Relaxed point defects in WZr2HfC4 (R-3m)

Each is one defect in a periodic cell, named by the atoms that it adds and removes. Nearby atoms may have rearranged, and its site needn't be the most stable one. Unless it was free, the lattice is the bulk crystal's, which may come from another functional.

Cu in place of one Hf atom (C56CuHf13W14Zr28, net moment 1.7 μB), relaxed in r2SCAN:
112
Lattice="-8.0724 -2.7964 0 6.4579 -5.5927 0 11.3014 -10.2533 21.3758" pbc="T T T"
C -3.229 -5.592 -0.001
C 0 -5.593 -0.001
C 3.229 -5.593 0
C -4.844 -2.796 -0.001
C -1.614 -2.796 -0.001
C 1.615 -2.796 -0.001
C 0 0 -0.001
Zr -1.614 -6.525 1.388
Zr 1.615 -6.525 1.388
Zr 4.844 -6.525 1.388
Zr -6.458 -3.728 1.387
Zr -3.229 -3.729 1.388
Zr 0 -3.729 1.388
Zr 3.229 -3.728 1.388
C 0 -7.457 2.77
C 3.229 -7.457 2.77
C -4.844 -4.66 2.77
C -1.615 -4.661 2.77
C 1.614 -4.661 2.768
C 4.843 -4.661 2.77
C 0 -1.865 2.77
W -1.615 -8.389 3.997
W 1.614 -8.389 3.996
W 4.844 -8.39 3.997
W -3.229 -5.593 3.996
W 0 -5.593 3.995
W 3.229 -5.593 3.995
W 1.614 -2.797 3.995
C 1.613 -10.253 5.215
C -0.001 -7.456 5.217
C 3.23 -7.456 5.215
C 6.459 -7.456 5.217
C -1.614 -4.662 5.215
C 1.614 -4.661 5.213
C 4.843 -4.662 5.217
Zr 0 -9.322 6.61
Zr 3.229 -9.321 6.605
Zr 6.459 -9.32 6.611
Zr -1.614 -6.525 6.61
Zr 1.613 -6.524 6.611
Zr 4.843 -6.524 6.61
Zr 3.229 -3.73 6.611
C 3.225 -11.183 7.985
C -1.615 -8.389 7.998
C 1.619 -8.387 7.985
C 4.843 -8.394 7.985
C 8.074 -8.391 7.985
C 0.001 -5.59 7.985
C 3.226 -5.593 7.985
Hf 1.615 -10.253 9.349
Hf 4.843 -10.253 9.349
Hf 8.072 -10.253 9.349
Hf 3.229 -7.458 9.349
Hf -0.01 -7.46 9.364
Hf 6.46 -7.446 9.365
Hf 4.852 -4.667 9.365
C 4.841 -12.091 10.665
C 8.056 -12.121 10.694
C 0.024 -9.333 10.665
C 3.229 -9.321 10.691
C 6.463 -9.306 10.694
C 9.698 -9.334 10.694
C 4.821 -6.54 10.665
Cu 4.844 -13.982 11.973
Hf 3.249 -11.209 12.04
Hf 6.448 -11.216 12.043
Hf 9.719 -11.178 12.043
Hf 1.584 -8.394 12.04
Hf 4.854 -8.36 12.04
Hf 8.051 -8.366 12.043
C 6.483 -13.035 13.417
C 9.704 -13.045 13.388
C 4.839 -10.27 13.388
C 8.072 -10.253 13.389
C 1.602 -10.241 13.388
C 11.276 -10.24 13.417
C 6.459 -7.486 13.417
Zr 6.45 -14.906 14.75
Zr 4.841 -12.129 14.75
Zr 11.312 -12.115 14.75
Zr 8.077 -12.116 14.764
Zr 3.229 -9.321 14.77
Zr 6.457 -9.327 14.764
Zr 9.683 -9.318 14.764
C 4.844 -13.982 16.154
C 8.074 -13.98 16.161
C 11.302 -13.984 16.161
C 3.227 -11.185 16.161
C 6.459 -11.18 16.16
C 9.682 -11.187 16.16
C 8.076 -8.392 16.16
W 8.073 -15.845 17.38
W 12.916 -13.051 17.375
W 6.459 -13.049 17.375
W 9.688 -13.05 17.38
W 4.843 -10.253 17.38
W 8.073 -10.253 17.383
W 11.3 -10.252 17.375
C 9.686 -16.778 18.605
C 4.843 -13.982 18.599
C 8.073 -13.981 18.605
C 11.302 -13.982 18.605
C 14.53 -13.981 18.605
C 6.458 -11.186 18.605
C 9.688 -11.185 18.605
Zr 6.458 -14.914 19.982
Zr 9.687 -14.914 19.985
Zr 12.915 -14.914 19.984
Zr 16.144 -14.913 19.984
Zr 4.843 -12.118 19.982
Zr 8.073 -12.117 19.984
Zr 11.301 -12.118 19.982

Cu in place of one Zr atom (C56CuHf14W14Zr27), relaxed in r2SCAN:
112
Lattice="-8.0724 -2.7964 0 6.4579 -5.5927 0 11.3014 -10.2533 21.3758" pbc="T T T"
Zr -1.611 -6.526 1.388
Zr 1.615 -6.524 1.391
Zr 4.843 -6.525 1.391
Zr -6.457 -3.729 1.402
Zr -3.23 -3.73 1.388
Zr 0 -3.726 1.388
Zr 3.23 -3.729 1.392
C 3.219 -7.461 2.767
C 0.001 -7.447 2.77
C -4.834 -4.667 2.77
C -1.614 -4.661 2.757
C 4.853 -4.668 2.767
C 1.617 -4.649 2.767
C -0.009 -1.869 2.77
W -1.608 -8.396 3.999
W 1.607 -8.391 3.999
W 4.826 -8.399 3.979
W -3.211 -5.604 3.978
W 0.002 -5.572 3.979
W 3.23 -5.593 3.997
W 1.619 -2.789 4
C 1.6 -10.247 5.164
C 0.002 -7.474 5.163
C 3.219 -7.462 5.203
C 6.472 -7.447 5.164
C -1.614 -4.661 5.202
C 4.852 -4.667 5.203
C 1.616 -4.65 5.203
Zr 3.182 -9.326 6.581
Zr 6.478 -9.279 6.582
Zr -1.587 -6.563 6.582
Zr 1.596 -6.567 6.587
Zr 4.889 -6.52 6.587
Zr 3.202 -3.691 6.587
Cu -0.002 -9.32 7.175
C 3.218 -11.173 7.973
C -1.648 -8.37 8.023
C 1.647 -8.371 8.023
C 4.859 -8.386 7.973
C 8.072 -8.426 8.023
C -0.005 -5.608 7.973
C 3.229 -5.593 7.973
Hf 1.616 -10.253 9.323
Hf 4.843 -10.253 9.31
Hf 8.074 -10.25 9.314
Hf -0.001 -7.455 9.323
Hf 3.225 -7.457 9.314
Hf 6.457 -7.459 9.323
Hf 4.845 -4.663 9.314
C 4.842 -12.113 10.688
C 8.073 -12.114 10.691
C 0 -9.321 10.69
C 3.233 -9.322 10.688
C 6.455 -9.324 10.688
C 9.69 -9.324 10.692
C 4.84 -6.526 10.692
Hf 4.843 -13.982 12.03
Hf 3.23 -11.185 12.024
Hf 6.457 -11.185 12.024
Hf 9.687 -11.185 12.026
Hf 1.615 -8.389 12.029
Hf 4.843 -8.39 12.024
Hf 8.072 -8.389 12.03
C 6.457 -13.05 13.389
C 9.686 -13.05 13.391
C 1.614 -10.252 13.389
C 4.843 -10.253 13.393
C 8.072 -10.253 13.391
C 11.302 -10.254 13.392
C 6.459 -7.458 13.389
Zr 6.458 -14.914 14.77
Zr 4.843 -12.117 14.768
Zr 8.072 -12.118 14.768
Zr 11.301 -12.117 14.769
Zr 3.23 -9.321 14.768
Zr 6.457 -9.322 14.768
Zr 9.686 -9.321 14.768
C 4.843 -13.982 16.161
C 8.072 -13.982 16.161
C 11.301 -13.981 16.161
C 3.229 -11.185 16.161
C 6.458 -11.186 16.161
C 9.686 -11.185 16.16
C 8.072 -8.389 16.161
W 8.072 -15.846 17.377
W 6.457 -13.049 17.378
W 9.686 -13.049 17.377
W 12.916 -13.049 17.378
W 4.843 -10.253 17.377
W 8.072 -10.253 17.377
W 11.301 -10.253 17.378
C 9.687 -16.778 18.604
C 4.843 -13.982 18.605
C 8.072 -13.981 18.604
C 11.302 -13.981 18.604
C 14.53 -13.981 18.605
C 6.458 -11.185 18.605
C 9.687 -11.185 18.604
Zr 6.457 -14.914 19.991
Zr 9.687 -14.914 19.988
Zr 12.916 -14.913 19.99
Zr 16.145 -14.914 19.99
Zr 4.843 -12.118 19.991
Zr 8.072 -12.117 19.99
Zr 11.302 -12.117 19.991
C 8.072 -15.846 21.37
C 11.301 -15.846 21.37
C 14.53 -15.846 21.372
C 6.457 -13.049 21.372
C 9.687 -13.05 21.37
C 12.917 -13.049 21.372
C 11.301 -10.254 21.372

Cu in place of one W atom (C56CuHf14W13Zr28), relaxed in r2SCAN:
112
Lattice="-8.0724 -2.7964 0 6.4579 -5.5927 0 11.3014 -10.2533 21.3758" pbc="T T T"
C -3.226 -5.608 0.023
C -0.015 -5.58 0.036
C 3.257 -5.597 0.04
C -4.861 -2.802 0.011
C -1.605 -2.768 0.042
C 6.453 -5.596 0.072
C 1.622 -2.795 0.051
Zr -1.59 -6.523 1.444
Zr 1.625 -6.518 1.373
Zr -6.447 -3.705 1.445
Zr -3.232 -3.734 1.374
Zr 0 -3.725 1.405
Zr 3.228 -3.723 1.398
Zr 4.832 -6.532 1.473
C 3.197 -7.47 2.739
C -1.632 -4.678 2.743
C 1.599 -4.679 2.721
C -4.853 -4.649 2.743
C 0.062 -7.412 2.785
C 6.44 -7.499 3.197
C 4.802 -4.67 3.197
W 4.692 -8.528 3.99
W 1.669 -8.392 3.993
Cu -1.319 -8.26 3.992
W 3.036 -5.673 3.99
W 0.003 -5.511 3.993
W -3.3 -5.445 3.992
W 1.733 -2.93 3.992
C 6.438 -7.489 4.778
C 4.814 -4.674 4.773
C 1.606 -10.244 5.243
C 3.199 -7.469 5.244
C 0.069 -7.411 5.198
C -1.63 -4.676 5.241
C 1.6 -4.678 5.261
Zr 4.833 -6.534 6.529
Zr 0.012 -9.296 6.554
Zr 3.227 -9.327 6.623
Zr 6.458 -9.323 6.6
Zr -1.59 -6.523 6.554
Zr 1.627 -6.519 6.624
Zr 3.223 -3.72 6.607
C -1.618 -8.392 7.912
C 4.855 -8.364 7.94
C 8.08 -8.389 7.933
C -0.013 -5.581 7.947
C 3.257 -5.596 7.943
C 3.231 -11.2 7.959
C 1.6 -8.394 7.971
Hf 1.619 -10.25 9.327
Hf 4.848 -10.251 9.326
Hf 8.077 -10.25 9.331
Hf 0.001 -7.457 9.316
Hf 3.235 -7.454 9.326
Hf 6.462 -7.449 9.298
Hf 4.855 -4.66 9.302
C 4.846 -12.116 10.668
C 0.001 -9.319 10.666
C 3.233 -9.321 10.668
C 6.463 -9.318 10.666
C 9.688 -9.321 10.67
C 1.618 -6.52 10.667
C 4.85 -6.524 10.668
Hf 4.847 -13.98 12.016
Hf 3.234 -11.184 12.023
Hf 6.462 -11.183 12.023
Hf 9.693 -11.183 12.02
Hf 1.617 -8.386 12.026
Hf 4.85 -8.385 12.02
Hf 8.077 -8.386 12.019
C 6.462 -13.048 13.388
C 9.689 -13.048 13.388
C 1.618 -10.251 13.388
C 4.847 -10.251 13.389
C 8.075 -10.252 13.39
C 11.305 -10.251 13.387
C 6.461 -7.456 13.388
Zr 6.461 -14.912 14.77
Zr 4.847 -12.116 14.769
Zr 8.076 -12.115 14.77
Zr 11.305 -12.116 14.768
Zr 3.233 -9.319 14.77
Zr 6.462 -9.319 14.767
Zr 9.69 -9.319 14.769
C 4.845 -13.98 16.171
C 8.077 -13.98 16.173
C 11.305 -13.979 16.169
C 3.233 -11.184 16.17
C 6.462 -11.182 16.171
C 9.691 -11.183 16.169
C 8.075 -8.388 16.17
W 8.076 -15.848 17.403
W 6.458 -13.046 17.402
W 9.694 -13.046 17.402
W 12.917 -13.048 17.4
W 8.077 -10.251 17.4
W 11.303 -10.252 17.402
W 4.847 -10.249 17.4
C 9.687 -16.776 18.628
C 4.842 -13.978 18.629
C 8.076 -13.979 18.622
C 11.305 -13.975 18.629
C 14.536 -13.984 18.626
C 6.458 -11.184 18.625
C 9.695 -11.185 18.63
Zr 6.458 -14.913 20.002
Zr 9.69 -14.912 20.004
Zr 12.917 -14.91 19.998
Zr 16.153 -14.914 20.029
Zr 4.842 -12.118 20.015
Zr 8.077 -12.114 20.004
Zr 11.303 -12.11 20.037

Cu in place of one C atom (C55CuHf14W14Zr28), relaxed in r2SCAN:
112
Lattice="-8.0724 -2.7964 0 6.4579 -5.5927 0 11.3014 -10.2533 21.3758" pbc="T T T"
C -3.237 -5.586 0.017
C 0.002 -5.603 0.017
C 3.231 -5.592 0.033
C -8.064 -2.8 0.008
C -4.849 -2.798 0.008
C -1.603 -2.79 0.017
C 1.618 -2.787 0.009
Zr -1.612 -6.524 1.392
Zr 1.615 -6.527 1.397
Zr 4.85 -6.524 1.397
Zr -6.456 -3.727 1.385
Zr -3.227 -3.728 1.392
Zr 0.003 -3.727 1.392
Zr 3.23 -3.724 1.397
C 0 -7.457 2.775
C 3.232 -7.457 2.777
C -4.841 -4.656 2.775
C -1.612 -4.66 2.773
C 1.615 -4.66 2.777
C 4.846 -4.658 2.777
C 0.005 -1.865 2.775
W -1.611 -8.388 4
W 1.617 -8.388 3.999
W 4.846 -8.389 4.001
W -3.225 -5.59 4.001
W 0.001 -5.591 4
W 3.231 -5.593 4
W 1.618 -2.795 3.999
C 1.617 -10.252 5.214
C 0.002 -7.456 5.214
C 3.231 -7.456 5.214
C 6.46 -7.456 5.214
C -1.611 -4.659 5.214
C 1.617 -4.659 5.213
C 4.847 -4.659 5.213
Zr 0.003 -9.319 6.602
Zr 3.232 -9.319 6.604
Zr 6.46 -9.32 6.603
Zr -1.613 -6.523 6.603
Zr 1.617 -6.524 6.602
Zr 4.847 -6.524 6.602
Zr 3.232 -3.727 6.603
C 3.232 -11.183 7.975
C -1.612 -8.388 7.976
C 1.617 -8.388 7.974
C 4.845 -8.388 7.975
C 8.075 -8.389 7.977
C 0.003 -5.591 7.978
C 3.23 -5.591 7.977
Hf 1.614 -10.252 9.332
Hf 4.847 -10.254 9.332
Hf 8.075 -10.252 9.328
Hf 0.001 -7.457 9.334
Hf 3.233 -7.453 9.332
Hf 6.46 -7.454 9.334
Hf 4.848 -4.659 9.334
C 4.844 -12.116 10.671
C 0.003 -9.319 10.671
C 3.231 -9.32 10.679
C 6.458 -9.318 10.675
C 9.692 -9.319 10.676
C 1.616 -6.527 10.676
C 4.846 -6.525 10.67
Hf 4.846 -13.98 12.033
Hf 3.231 -11.184 12.012
Hf 6.469 -11.18 12.02
Hf 9.681 -11.179 12.02
Hf 1.616 -8.387 12.012
Hf 4.846 -8.388 12.012
Hf 8.073 -8.397 12.02
C 6.456 -13.048 13.376
C 9.691 -13.047 13.38
C 1.615 -10.251 13.38
C 4.846 -10.254 13.38
C 8.074 -10.252 13.365
C 11.305 -10.257 13.376
C 6.463 -7.452 13.376
Zr 6.518 -14.945 14.694
Zr 11.246 -12.151 14.693
Zr 4.844 -12.05 14.694
Zr 8.061 -12.114 14.761
Zr 3.231 -9.32 14.761
Zr 6.469 -9.31 14.76
Zr 9.693 -9.333 14.76
C 8.11 -13.956 16.165
C 11.307 -14.024 16.165
C 3.191 -11.166 16.165
C 6.489 -11.172 16.159
C 9.664 -11.165 16.159
C 8.071 -8.42 16.159
Cu 4.846 -13.981 16.363
W 8.068 -15.814 17.39
W 12.923 -13.289 17.432
W 9.719 -13.058 17.39
W 6.665 -12.922 17.431
W 4.822 -10.273 17.39
W 8.074 -10.252 17.405
W 11.092 -10.137 17.431
C 4.846 -13.981 18.444
C 9.659 -16.743 18.641
C 8.119 -13.972 18.641
C 11.288 -14.024 18.642
C 14.542 -14.006 18.657
C 6.476 -11.162 18.657
C 9.661 -11.181 18.658
Zr 6.448 -14.906 19.976
Zr 9.689 -14.913 20.012
Zr 12.913 -14.928 20.023
Zr 16.136 -14.902 20.022
Zr 4.845 -12.13 19.976
Zr 8.089 -12.113 20.022
Zr 11.316 -12.11 19.976
